Relaxed crystal structures

Zn3Ga2Se6 (C2), relaxed in r2SCAN+rVV10:
{"group": "C2", "cell": {"a": 12.506, "b": 5.53, "c": 7.842, "beta": 109.43}, "sites": [["Ga", "4c", 0.1657, 0.5, 0.8379], ["Zn", "4c", 0.8402, 0.5073, 0.6785], ["Zn", "2b", 0, 0.0375, 0.5], ["Se", "4c", 0.0034, 0.2453, 0.7716], ["Se", "4c", 0.1672, 0.7582, 0.5843], ["Se", "4c", 0.8423, 0.7773, 0.9263]]}

MgZn3Se4 (Pmn21), relaxed in r2SCAN+rVV10:
{"group": "Pmn2_1", "cell": {"a": 8.076, "b": 6.989, "c": 6.616}, "sites": [["Mg", "2a", 0, 0.835, 0.5], ["Zn", "2a", 0, 0.1715, 0.001], ["Zn", "4b", 0.2509, 0.3351, 0.5001], ["Se", "2a", 0, 0.8369, 0.8876], ["Se", "2a", 0, 0.1795, 0.3711], ["Se", "4b", 0.2429, 0.3377, 0.8704]]}
